Relaxed crystal structures

V3Fe2Si3N (P63/mcm), relaxed in PBEsol:
{"group": "P6_3/mcm", "cell": {"a": 6.841, "c": 4.834}, "sites": [["Fe", "4d", "1/3", "2/3", 0], ["V", "6g", 0.2287, 0, 0.25], ["N", "2b", 0, 0, 0], ["Si", "6g", 0.5849, 0, 0.25]]}

V3Fe2Ge3B (P63/mcm), relaxed in PBEsol:
{"group": "P6_3/mcm", "cell": {"a": 7.156, "c": 4.805}, "sites": [["Fe", "4d", "1/3", "2/3", 0], ["V", "6g", 0.2415, 0, 0.25], ["B", "2b", 0, 0, 0], ["Ge", "6g", 0.5962, 0, 0.25]]}
